Relaxed structures from a DFT study of F on O's site in amorphous InGaZnO4 of low density (5.24 g/cm³)

They can include metastable forms and reference structures, such as a clean host or a free molecule. Learned potentials proposed many of the starting structures, and made any amorphous part.

A periodic cell (1 F, 24 Ga, 24 In, 95 O and 24 Zn atoms, charge +1), relaxed in r2SCAN:
168
Lattice="13.3354 0 0 0 13.3354 0 0 0 13.3354" pbc="T T T"
O 0.016 5.025 0.02
Ga 11.158 1.22 0.087
O 6.19 8.969 0.182
In 12.776 9.759 0.34
O 9.399 1.825 0.36
O 6.709 0.526 0.521
O 4.65 3.337 0.489
In 1.13 6.652 0.488
Ga 9.05 3.622 0.578
Ga 5.618 4.924 0.593
O 3.134 6.934 0.643
Zn 7.378 7.391 0.578
O 4.431 11.318 0.622
Zn 0.14 3.38 0.92
O 10.799 9.946 0.878
Zn 5.022 13.077 0.859
O 7.25 3.961 1.002
Zn 6.14 2.287 1.107
Ga 1.986 0.866 1.399
O 1.798 2.673 1.489
O 0.079 8.155 1.518
O 8.78 12.365 1.502
O 11.553 0.172 1.606
In 5.591 10.046 1.823
O 3.676 0.503 1.991
In 10.672 11.634 2.018
O 12.092 2.863 2.203
In 3.421 3.746 2.166
O 9.575 4.312 2.228
O 4.946 5.29 2.312
O 7.697 6.744 2.37
O 12.878 10.704 2.426
O 4.01 8.876 2.499
In 7.497 0.076 2.701
O 0.746 0.315 2.707
O 2.021 5.379 2.664
Zn 7.743 4.85 2.823
In 3.66 6.838 2.774
Ga 12.444 1.201 2.861
O 6.266 1.689 3.014
O 5.92 11.949 2.985
O 2.408 11.37 3.051
Ga 11.121 4.167 3.16
Ga 13.194 8.946 3.182
O 12.409 5.533 3.276
Ga 0.686 11.885 3.272
O 6.859 9.335 3.361
Ga 2.954 9.718 3.723
In 4.019 12.619 3.776
Ga 0.722 4.877 3.864
Ga 7.547 7.713 3.909
O 10.35 11.334 4.04
O 3.991 3.125 4.128
O 1.427 8.819 4.145
Ga 5.778 2.728 4.45
O 0.754 3.117 4.427
O 6.967 4.11 4.44
O 11.985 8.467 4.43
O 11.848 1.05 4.569
O 8.174 0.246 4.767
O 4.177 10.564 4.821
In 6.489 10.744 4.815
O 11.001 3.813 4.926
Zn 12.111 6.575 4.912
O 3.539 7.227 4.882
O 9.024 8.221 4.909
Zn 10.447 9.562 4.863
O 0.14 11.846 5.031
O 2.889 0.317 5.116
In 2.482 2.297 5.255
O 6.598 6.782 5.271
Ga 9.462 12.345 5.287
Zn 12.452 2.696 5.523
O 0.688 5.786 5.512
Zn 1.759 7.459 5.605
Ga 12.331 13.096 5.756
Ga 7.227 5.117 5.947
O 8.225 11.179 5.939
O 5.597 12.409 5.868
O 5.931 1.956 6.148
O 8.997 5.476 6.066
Zn 1.645 12.61 6.106
Ga 6.88 0.339 6.183
In 4.979 7.721 6.296
Ga 9.385 7.209 6.412
O 11.202 6.757 6.644
O 6.176 9.523 6.573
O 10.747 12.681 6.576
Zn 10.623 4.524 6.678
O 0.265 0.509 6.861
In 4.405 10.849 6.934
Zn 0.835 4.514 7.048
O 10.384 9.585 6.973
O 1.954 2.843 7.148
O 12.455 3.547 7.3
O 0.877 8.034 7.26
O 2.365 11.405 7.337
O 3.653 8.907 7.503
In 8.131 9.817 7.484
O 7.051 4.34 7.636
In 12.1 8.399 7.59
O 8.369 7.798 7.849
Zn 1.419 9.809 7.799
Zn 11.13 11.235 7.793
O 7.453 0.477 7.949
O 5.213 6.436 7.948
Ga 1.111 1.506 8.156
In 6.079 2.459 8.292
O 12.798 10.309 8.306
O 10.078 3.787 8.417
O 1.739 5.19 8.664
Zn 3.744 5.546 8.858
O 2.473 0.597 8.953
Ga 11.799 3.064 9.04
F 4.416 3.673 9.009
Ga 8.431 4.29 8.985
In 6.886 6.909 9.041
O 4.659 11.258 8.994
In 1.303 7.164 9.232
O 7.826 10.952 9.191
In 8.937 1.257 9.271
O 12.637 7.565 9.449
In 2.646 11.965 9.399
O 10.913 1.436 9.523
O 5.21 1.051 9.607
O 0.098 2.07 9.565
In 4.145 8.941 9.577
O 7.66 2.784 9.701
O 10.769 11.735 9.66
In 6.243 12.537 9.69
O 2.048 9.861 9.751
Zn 1.084 3.913 10.016
O 8.228 5.761 10.045
O 3.2 7.086 9.974
Zn 3.53 1.821 10.122
O 6.153 8.511 10.096
O 12.49 4.384 10.214
Zn 12.51 10.69 10.223
Ga 9.107 11.578 10.36
Zn 11.724 0.036 10.575
O 0.094 12.362 10.748
O 8.183 13.215 10.72
O 2.261 2.841 11.092
Ga 12.322 7.744 11.232
O 5.964 11.389 11.488
O 3.026 12.161 11.47
Zn 1.886 9.204 11.641
Zn 0.735 1.858 11.705
Zn 9.191 6.276 11.671
O 11.822 9.5 11.652
In 7.064 9.553 11.659
O 3.858 9.239 11.79
O 11.11 6.649 11.925
O 0.73 7.662 11.918
O 8.777 10.806 11.984
In 11.733 4.62 12.101
Ga 4.306 11.011 12.178
Ga 1.286 12.227 12.166
O 10.653 13.226 12.247
O 8.531 8.002 12.372
O 9.677 4.488 12.451
Zn 9.94 9.34 12.632
O 12.402 2.425 12.709
O 5.961 6.351 12.917
Zn 4.539 7.724 12.917
O 1.13 10.558 12.875
In 8.556 13.231 12.886
O 1.231 0.452 13.093

A periodic cell (1 F, 24 Ga, 24 In, 95 O and 24 Zn atoms, charge +1), relaxed in HSE06:
168
Lattice="13.3354 0 0 0 13.3354 0 0 0 13.3354" pbc="T T T"
O 0 5.043 0.039
Ga 11.154 1.244 0.097
O 6.182 8.959 0.204
In 12.765 9.764 0.331
O 9.402 1.868 0.366
O 6.689 0.557 0.501
O 4.64 3.347 0.522
In 1.106 6.676 0.468
Ga 9.052 3.66 0.59
Ga 5.601 4.928 0.615
Zn 7.365 7.373 0.594
O 4.471 11.307 0.617
O 3.091 6.952 0.683
O 10.795 9.987 0.841
Zn 5.012 13.084 0.818
Zn 0.136 3.394 0.935
O 7.25 3.986 1.008
Zn 6.147 2.311 1.121
Ga 1.981 0.884 1.379
O 1.799 2.685 1.505
O 0.04 8.154 1.497
O 8.754 12.414 1.48
O 11.528 0.179 1.607
In 5.595 10.038 1.837
O 3.666 0.489 1.958
In 10.631 11.65 1.983
O 12.098 2.857 2.226
In 3.414 3.758 2.191
O 9.582 4.325 2.239
O 4.921 5.306 2.321
O 7.689 6.75 2.394
O 12.885 10.697 2.406
O 4.032 8.868 2.525
In 7.473 0.073 2.71
O 0.734 0.303 2.665
O 2.035 5.366 2.72
Zn 7.751 4.858 2.839
In 3.639 6.841 2.799
Ga 12.439 1.187 2.858
O 6.287 1.701 3.018
O 2.401 11.354 3.014
O 5.906 11.957 2.999
Ga 11.117 4.154 3.18
Ga 13.196 8.951 3.16
Ga 0.684 11.879 3.24
O 12.406 5.507 3.318
O 6.859 9.348 3.373
Ga 2.959 9.723 3.718
In 3.982 12.609 3.72
Ga 0.726 4.879 3.901
Ga 7.543 7.723 3.924
O 10.347 11.333 3.995
O 3.997 3.109 4.132
O 1.439 8.801 4.102
O 11.99 8.478 4.406
Ga 5.786 2.725 4.458
O 0.771 3.129 4.478
O 6.967 4.112 4.453
O 11.884 1.032 4.573
O 8.17 0.221 4.763
Zn 10.44 9.559 4.845
O 4.154 10.607 4.817
In 6.479 10.757 4.816
O 10.957 3.772 4.933
Zn 12.118 6.603 4.918
O 3.552 7.24 4.9
O 9.037 8.197 4.903
O 0.172 11.848 5.005
O 2.904 0.315 5.083
In 2.5 2.288 5.263
O 6.606 6.777 5.283
Ga 9.473 12.329 5.259
Zn 12.437 2.692 5.519
O 0.694 5.801 5.533
Zn 1.761 7.477 5.597
Ga 12.359 13.075 5.753
O 8.261 11.123 5.875
O 5.647 12.371 5.943
Ga 7.232 5.112 5.96
O 5.923 1.936 6.142
O 8.988 5.494 6.136
Zn 1.677 12.598 6.09
Ga 6.893 0.34 6.191
In 4.995 7.703 6.31
Ga 9.392 7.229 6.431
O 6.179 9.512 6.544
O 10.766 12.647 6.537
O 11.206 6.78 6.648
Zn 10.607 4.505 6.683
O 0.28 0.451 6.887
In 4.416 10.824 6.934
Zn 0.842 4.481 7.041
O 10.391 9.574 6.971
O 1.957 2.8 7.15
O 0.879 8.087 7.244
O 12.45 3.539 7.301
O 2.391 11.405 7.341
O 3.7 8.891 7.519
In 8.115 9.838 7.461
O 7.055 4.288 7.62
In 12.098 8.404 7.603
Zn 1.367 9.868 7.838
Zn 11.102 11.231 7.802
O 7.487 0.537 7.939
O 8.369 7.839 7.855
O 5.256 6.424 7.957
Ga 1.108 1.475 8.166
In 6.102 2.433 8.291
O 12.769 10.306 8.333
O 10.073 3.784 8.43
O 1.76 5.185 8.639
Zn 3.778 5.534 8.867
O 2.457 0.582 9
Ga 11.794 3.06 9.042
F 4.44 3.656 9.006
Ga 8.419 4.286 8.973
In 6.907 6.944 9.047
O 4.679 11.248 8.986
In 1.333 7.16 9.149
O 7.822 11.037 9.111
In 8.926 1.269 9.303
O 12.684 7.557 9.431
In 2.709 11.961 9.395
O 10.894 1.444 9.531
O 5.222 1.029 9.595
O 0.095 2.07 9.555
In 4.148 8.936 9.583
O 7.658 2.791 9.722
O 2.075 9.882 9.748
O 10.738 11.743 9.664
In 6.239 12.522 9.7
O 3.195 7.089 9.943
Zn 1.086 3.918 9.997
O 8.228 5.766 10.018
Zn 3.54 1.825 10.12
O 6.157 8.524 10.101
O 12.49 4.363 10.226
Zn 12.47 10.713 10.245
Ga 9.074 11.574 10.35
Zn 11.683 0.039 10.591
O 8.171 13.215 10.743
O 0.045 12.373 10.791
O 2.263 2.855 11.079
Ga 12.35 7.736 11.207
O 5.96 11.355 11.475
O 3.026 12.133 11.473
Zn 1.88 9.217 11.63
O 11.828 9.473 11.647
Zn 0.742 1.861 11.691
Zn 9.199 6.268 11.651
In 7.05 9.516 11.695
O 3.854 9.223 11.794
O 11.124 6.643 11.869
O 0.734 7.672 11.925
O 8.77 10.71 11.909
In 11.744 4.631 12.101
Ga 4.309 10.987 12.18
Ga 1.282 12.228 12.156
O 10.61 13.264 12.263
O 8.522 7.961 12.4
O 9.702 4.505 12.47
Zn 9.945 9.303 12.612
O 12.408 2.43 12.724
In 8.538 0 12.893
O 5.929 6.348 12.934
Zn 4.509 7.713 12.946
O 1.107 10.563 12.864
O 1.261 0.46 13.068

A periodic cell (1 F, 24 Ga, 24 In, 95 O and 24 Zn atoms, charge -1), relaxed in r2SCAN:
168
Lattice="13.3354 0 0 0 13.3354 0 0 0 13.3354" pbc="T T T"
Ga 11.108 1.224 0.069
O 6.201 9.027 0.102
In 12.805 9.631 0.294
O 6.724 0.458 0.447
O 9.368 1.822 0.389
O 4.65 3.366 0.452
Zn 7.371 7.46 0.52
Ga 9.057 3.63 0.568
Ga 5.64 4.944 0.563
In 1.098 6.638 0.578
O 3.103 6.983 0.625
O 4.413 11.331 0.598
Zn 6.225 2.294 0.888
Zn 0.138 3.371 0.864
O 10.843 9.927 0.882
Zn 5.017 13.091 0.857
O 7.276 4.031 1.001
Ga 2.002 0.873 1.389
O 1.791 2.68 1.459
O 8.815 12.357 1.531
O 11.556 0.174 1.57
O 0.041 8.12 1.624
In 5.617 10.081 1.77
O 3.685 0.513 1.997
In 10.714 11.62 2.027
In 3.419 3.764 2.114
O 12.145 2.869 2.21
O 9.622 4.342 2.199
O 4.935 5.324 2.264
O 7.72 6.815 2.315
O 12.893 10.72 2.428
O 4.037 8.9 2.467
O 1.989 5.413 2.619
In 7.514 0.102 2.69
O 0.754 0.308 2.679
In 3.67 6.865 2.736
Ga 12.455 1.186 2.826
O 6.372 1.79 2.818
Zn 7.803 4.921 2.789
O 5.916 11.981 2.963
O 2.435 11.392 3.057
Ga 11.137 4.148 3.162
Ga 13.183 9 3.231
O 12.414 5.519 3.326
O 6.878 9.4 3.32
Ga 0.709 11.893 3.272
Ga 2.979 9.731 3.697
In 4.048 12.634 3.813
Ga 0.748 4.872 3.875
Ga 7.562 7.777 3.858
O 4.025 3.16 4.034
O 10.394 11.396 4.065
O 1.44 8.867 4.152
Ga 5.841 2.744 4.299
O 6.968 4.184 4.366
O 11.903 1.021 4.543
O 0.873 3.143 4.493
O 11.999 8.515 4.502
O 8.098 0.207 4.791
O 3.531 7.238 4.846
O 4.19 10.528 4.822
In 6.492 10.758 4.82
O 11.03 3.668 4.893
Zn 12.14 6.61 4.925
O 9.04 8.282 4.853
Zn 10.438 9.627 4.891
O 0.153 11.834 5.033
O 2.853 0.342 5.084
O 6.581 6.871 5.214
In 2.66 2.348 5.318
Ga 9.406 12.354 5.303
Zn 12.543 2.647 5.508
O 0.715 5.802 5.516
O 9.095 5.53 5.627
Zn 1.759 7.488 5.571
Ga 12.316 13.066 5.746
Ga 7.298 5.216 5.832
O 5.542 12.405 5.824
O 5.849 1.949 5.91
O 8.27 11.061 5.903
Zn 1.639 12.646 6.104
Ga 6.732 0.428 6.238
Ga 9.396 7.195 6.307
In 4.941 7.734 6.292
Zn 10.569 4.512 6.535
O 11.202 6.76 6.642
O 6.154 9.53 6.598
O 10.719 12.704 6.573
O 0.23 0.483 6.89
In 4.398 10.871 6.935
Zn 0.86 4.473 7.019
O 10.393 9.608 6.989
O 1.984 2.811 7.184
O 0.84 8.071 7.21
O 12.491 3.514 7.266
O 2.353 11.444 7.342
O 3.586 8.947 7.487
In 8.123 9.772 7.511
O 7.226 4.961 7.638
In 12.067 8.423 7.595
O 8.387 7.74 7.751
Zn 1.411 9.84 7.804
Zn 11.121 11.26 7.79
O 7.406 0.11 7.944
O 4.976 6.575 8.044
Ga 1.102 1.483 8.176
O 10.07 3.87 8.279
O 12.791 10.329 8.317
O 1.725 5.146 8.659
Ga 8.428 4.324 8.923
In 6.873 6.777 8.888
O 2.501 0.619 8.984
Ga 11.728 3.057 8.954
O 4.685 11.362 8.954
In 8.808 1.189 9.066
Zn 3.731 5.49 9.079
In 1.281 7.134 9.084
O 10.793 1.456 9.392
O 7.919 10.607 9.39
In 2.675 11.966 9.407
O 12.653 7.577 9.452
In 4.131 8.802 9.542
O 0.014 2.007 9.553
O 7.732 2.804 9.642
O 10.762 11.79 9.638
O 2.057 9.862 9.736
In 6.185 12.639 9.748
F 4.519 3.872 9.761
Zn 0.996 3.898 10.006
O 6.121 8.373 10.041
O 8.196 5.737 10.087
O 3.036 7.078 10.097
Zn 3.467 1.819 10.232
O 12.415 4.357 10.161
Zn 12.482 10.755 10.229
O 5.202 1.047 10.366
Ga 9.122 11.576 10.372
Zn 11.678 0.129 10.495
O 8.168 13.202 10.646
O 0.057 12.421 10.758
In 6.184 2.8 11.127
O 2.132 2.851 11.119
Ga 12.277 7.791 11.22
O 5.957 11.344 11.446
In 7.093 9.549 11.483
O 2.997 12.128 11.475
Zn 9.17 6.301 11.634
Zn 1.879 9.195 11.616
O 11.735 9.542 11.597
Zn 0.643 1.808 11.682
O 3.845 9.228 11.756
O 11.092 6.65 11.88
In 11.709 4.627 12.066
O 8.762 10.923 12.062
O 0.561 7.857 12.163
Ga 4.311 10.994 12.156
Ga 1.258 12.228 12.167
O 10.63 13.266 12.19
O 8.544 8.064 12.315
O 9.673 4.501 12.446
Zn 9.909 9.42 12.648
O 12.352 2.433 12.696
O 5.952 6.391 12.903
Zn 4.537 7.752 12.898
O 1.104 10.564 12.867
In 8.552 13.127 12.865
O 1.225 0.455 13.091
O 0.003 5.032 13.319

A periodic cell (1 F, 24 Ga, 24 In, 95 O and 24 Zn atoms, charge -1), relaxed in HSE06:
168
Lattice="13.3354 0 0 0 13.3354 0 0 0 13.3354" pbc="T T T"
Ga 11.089 1.241 0.085
O 6.205 9.037 0.093
In 12.774 9.706 0.303
O 6.718 0.462 0.444
O 9.362 1.847 0.402
O 4.646 3.364 0.512
In 1.079 6.674 0.488
Zn 7.361 7.464 0.516
Ga 9.05 3.65 0.571
Ga 5.632 4.938 0.595
O 4.45 11.31 0.574
O 3.061 7.005 0.651
Zn 5.016 13.078 0.848
Zn 6.237 2.301 0.915
Zn 0.149 3.383 0.881
O 10.825 9.982 0.884
O 7.277 4.046 1.025
Ga 2.016 0.878 1.394
O 1.801 2.681 1.484
O 0.013 8.137 1.542
O 8.801 12.391 1.546
O 11.543 0.173 1.573
In 5.628 10.07 1.769
O 3.687 0.482 1.999
In 10.679 11.648 2.04
O 12.157 2.856 2.221
In 3.419 3.771 2.155
O 9.636 4.358 2.193
O 4.909 5.347 2.277
O 7.728 6.832 2.321
O 12.91 10.716 2.41
O 4.066 8.888 2.481
In 7.499 0.096 2.715
O 0.752 0.289 2.655
O 2.015 5.391 2.673
Ga 12.461 1.171 2.821
O 6.388 1.785 2.842
Zn 7.824 4.937 2.799
In 3.638 6.868 2.752
O 5.913 11.975 2.96
O 2.445 11.373 3.057
Ga 11.139 4.131 3.16
Ga 13.198 8.982 3.175
O 6.888 9.417 3.323
Ga 0.724 11.881 3.26
O 12.414 5.491 3.351
Ga 2.997 9.717 3.699
In 4.049 12.615 3.805
Ga 0.754 4.875 3.898
Ga 7.566 7.791 3.859
O 4.035 3.134 4.056
O 1.454 8.826 4.087
O 10.385 11.382 4.058
Ga 5.858 2.742 4.32
O 6.958 4.2 4.369
O 12.012 8.507 4.438
O 11.932 0.993 4.539
O 0.875 3.152 4.526
O 8.116 0.187 4.795
O 9.049 8.278 4.847
O 4.188 10.536 4.827
In 6.501 10.761 4.823
O 10.985 3.617 4.873
Zn 12.147 6.623 4.921
O 3.538 7.276 4.86
Zn 10.463 9.606 4.876
O 0.176 11.826 5.017
O 2.867 0.334 5.072
O 6.587 6.885 5.215
In 2.655 2.33 5.314
Ga 9.42 12.335 5.311
Zn 12.521 2.639 5.492
O 0.717 5.816 5.524
O 9.094 5.534 5.632
Zn 1.754 7.503 5.576
Ga 12.343 13.049 5.746
Ga 7.297 5.23 5.829
O 5.562 12.403 5.805
O 5.902 1.95 5.926
O 8.27 11.064 5.922
Zn 1.662 12.627 6.098
Ga 6.752 0.415 6.244
Ga 9.406 7.197 6.301
In 4.955 7.743 6.296
Zn 10.533 4.466 6.512
O 11.209 6.793 6.63
O 6.168 9.533 6.583
O 10.748 12.676 6.558
O 0.252 0.446 6.899
In 4.422 10.873 6.932
Zn 0.844 4.443 6.999
O 10.413 9.607 6.978
O 1.984 2.786 7.172
O 12.464 3.509 7.248
O 0.846 8.094 7.229
O 2.378 11.439 7.348
O 3.641 8.964 7.509
In 8.131 9.761 7.505
O 7.221 4.968 7.63
In 12.067 8.432 7.604
O 8.377 7.736 7.728
Zn 11.113 11.254 7.814
Zn 1.402 9.864 7.855
O 7.418 0.118 7.956
O 4.983 6.572 8.034
Ga 1.101 1.469 8.175
O 10.048 3.853 8.266
O 12.781 10.321 8.357
O 1.69 5.128 8.64
Ga 11.711 3.054 8.942
Ga 8.415 4.322 8.912
In 6.878 6.78 8.874
O 4.739 11.508 8.88
O 2.485 0.631 9.026
Zn 3.708 5.473 9.03
In 8.796 1.199 9.079
In 1.233 7.091 9.078
O 10.772 1.456 9.385
O 12.625 7.57 9.44
O 8.01 10.471 9.425
In 2.753 11.987 9.39
O 0.003 2.025 9.521
In 4.115 8.729 9.546
O 7.728 2.808 9.639
F 4.463 3.851 9.721
O 2.121 9.897 9.734
O 10.741 11.795 9.656
In 6.159 12.732 9.779
Zn 0.959 3.885 9.995
O 6.102 8.348 10.04
O 8.203 5.746 10.063
O 2.995 7.047 10.053
Zn 3.464 1.878 10.229
O 12.376 4.339 10.171
Zn 12.457 10.784 10.259
O 5.197 1.101 10.422
Ga 9.102 11.563 10.384
Zn 11.632 0.137 10.515
O 8.151 13.188 10.635
O 0.011 12.447 10.814
O 2.1 2.873 11.131
In 6.216 2.847 11.174
Ga 12.276 7.797 11.213
O 5.943 11.314 11.38
In 7.093 9.536 11.453
O 3.005 12.095 11.466
Zn 9.181 6.31 11.612
Zn 1.879 9.213 11.594
O 11.743 9.536 11.627
Zn 0.65 1.804 11.713
O 3.846 9.199 11.753
O 11.103 6.649 11.868
O 0.605 7.805 12.049
In 11.707 4.633 12.073
O 8.738 10.943 12.082
Ga 4.324 10.961 12.141
Ga 1.273 12.231 12.152
O 10.584 13.296 12.207
O 8.54 8.07 12.309
O 9.683 4.517 12.46
O 12.353 2.427 12.716
Zn 9.884 9.438 12.664
O 1.081 10.564 12.84
O 5.931 6.386 12.937
Zn 4.524 7.744 12.926
In 8.536 13.134 12.879
O 1.273 0.447 13.091
O 13.325 5.041 13.331

A periodic cell (24 Ga, 24 In, 96 O and 24 Zn atoms), relaxed in r2SCAN:
168
Lattice="13.3354 0 0 0 13.3354 0 0 0 13.3354" pbc="T T T"
O 0.002 5.056 0.026
Ga 11.151 1.24 0.08
O 6.197 9 0.13
In 12.821 9.661 0.288
O 9.395 1.837 0.374
O 6.733 0.532 0.544
O 4.663 3.338 0.517
Zn 7.376 7.429 0.541
Ga 9.053 3.634 0.578
Ga 5.624 4.93 0.6
In 1.12 6.663 0.56
O 3.132 6.957 0.639
O 4.435 11.33 0.602
Zn 5.036 13.083 0.839
Zn 0.156 3.389 0.887
O 10.854 9.932 0.877
O 7.253 3.97 1.014
Zn 6.15 2.29 1.144
Ga 2.013 0.895 1.379
O 1.81 2.702 1.498
O 8.825 12.373 1.518
O 11.577 0.189 1.585
O 0.076 8.151 1.611
In 5.616 10.066 1.786
O 3.705 0.539 1.974
In 10.733 11.633 2.006
O 12.113 2.883 2.192
In 3.433 3.763 2.189
O 9.584 4.334 2.222
O 4.944 5.309 2.316
O 7.697 6.775 2.34
O 12.903 10.745 2.414
O 4.032 8.906 2.482
In 7.525 0.079 2.708
O 0.776 0.346 2.694
O 2.01 5.41 2.651
Ga 12.467 1.217 2.838
Zn 7.763 4.885 2.817
In 3.671 6.87 2.755
O 2.446 11.415 3.028
O 5.935 11.963 2.963
O 6.289 1.691 3.052
Ga 11.123 4.165 3.16
Ga 13.196 9.022 3.22
O 12.388 5.549 3.302
O 6.878 9.372 3.333
Ga 0.72 11.917 3.252
Ga 2.978 9.761 3.698
In 4.056 12.659 3.77
Ga 0.715 4.906 3.86
Ga 7.561 7.751 3.877
O 10.387 11.372 4.038
O 4.026 3.137 4.152
O 1.445 8.898 4.156
O 0.768 3.148 4.417
O 6.965 4.154 4.432
O 11.882 1.032 4.544
Ga 5.817 2.742 4.484
O 12.003 8.533 4.482
O 8.168 0.237 4.784
O 4.196 10.589 4.809
In 6.494 10.76 4.808
O 10.985 3.729 4.9
Zn 12.13 6.635 4.912
O 3.536 7.251 4.854
O 9.044 8.248 4.87
Zn 10.433 9.609 4.875
O 0.18 11.854 5.016
O 2.907 0.351 5.099
O 6.588 6.844 5.237
In 2.49 2.329 5.259
Ga 9.455 12.344 5.293
Zn 12.47 2.67 5.515
O 0.694 5.829 5.498
Zn 1.761 7.511 5.575
Ga 12.339 13.077 5.736
O 5.596 12.45 5.831
Ga 7.266 5.204 5.901
O 9.05 5.518 5.866
O 8.262 11.105 5.901
Zn 1.66 12.657 6.097
Ga 6.888 0.351 6.232
O 6.048 2.022 6.21
In 4.955 7.749 6.289
Ga 9.401 7.227 6.369
Zn 10.632 4.55 6.601
O 11.212 6.785 6.645
O 6.163 9.552 6.577
O 10.752 12.692 6.564
O 0.248 0.507 6.862
In 4.401 10.876 6.921
Zn 0.817 4.522 7.024
O 10.37 9.598 6.998
O 1.908 2.839 7.133
O 0.853 8.122 7.201
O 12.447 3.551 7.266
O 2.382 11.477 7.349
O 3.599 8.949 7.468
In 8.115 9.804 7.51
In 12.09 8.441 7.597
O 7.074 4.626 7.655
O 8.346 7.762 7.791
Zn 1.407 9.892 7.815
Zn 11.108 11.262 7.802
O 7.579 0.167 7.926
O 5.084 6.573 8.001
Ga 1.079 1.515 8.169
In 5.923 2.675 8.326
O 12.786 10.354 8.314
O 10.11 3.909 8.362
O 1.657 5.207 8.632
O 2.452 0.664 9.003
Ga 11.772 3.104 9.01
Ga 8.468 4.335 8.957
Zn 3.759 5.44 8.996
In 6.86 6.83 8.976
O 4.697 11.251 8.972
O 4.331 3.667 9.1
In 1.334 7.193 9.081
In 8.895 1.193 9.184
O 7.854 10.788 9.317
In 2.736 12.035 9.401
O 5.227 1.031 9.513
O 10.848 1.501 9.497
O 7.675 2.782 9.514
O 12.692 7.615 9.451
In 4.149 8.88 9.535
O 0.035 2.073 9.556
O 10.754 11.806 9.649
O 2.076 9.898 9.734
In 6.255 12.563 9.664
Zn 3.537 2.067 9.978
Zn 1.043 3.972 10.023
O 3.138 7.073 10.001
O 8.218 5.762 10.068
O 6.143 8.444 10.082
O 12.446 4.412 10.2
Zn 12.489 10.761 10.232
Ga 9.121 11.591 10.391
Zn 11.716 0.127 10.546
O 8.179 13.22 10.711
O 0.062 12.423 10.765
O 2.184 2.916 11.111
Ga 12.308 7.791 11.216
O 5.961 11.402 11.466
O 3.025 12.161 11.476
Zn 1.884 9.239 11.606
O 11.759 9.542 11.602
In 7.078 9.577 11.567
Zn 0.718 1.87 11.681
Zn 9.191 6.311 11.654
O 3.855 9.236 11.765
O 11.109 6.668 11.89
O 8.767 10.879 12.047
In 11.725 4.642 12.097
O 0.605 7.859 12.139
Ga 4.31 11.005 12.158
Ga 1.278 12.259 12.157
O 10.649 13.262 12.226
O 8.54 8.047 12.345
O 9.671 4.518 12.462
Zn 9.932 9.391 12.645
O 12.387 2.451 12.703
O 5.956 6.359 12.925
Zn 4.54 7.738 12.892
O 1.125 10.595 12.866
In 8.565 13.208 12.888
O 1.239 0.485 13.087
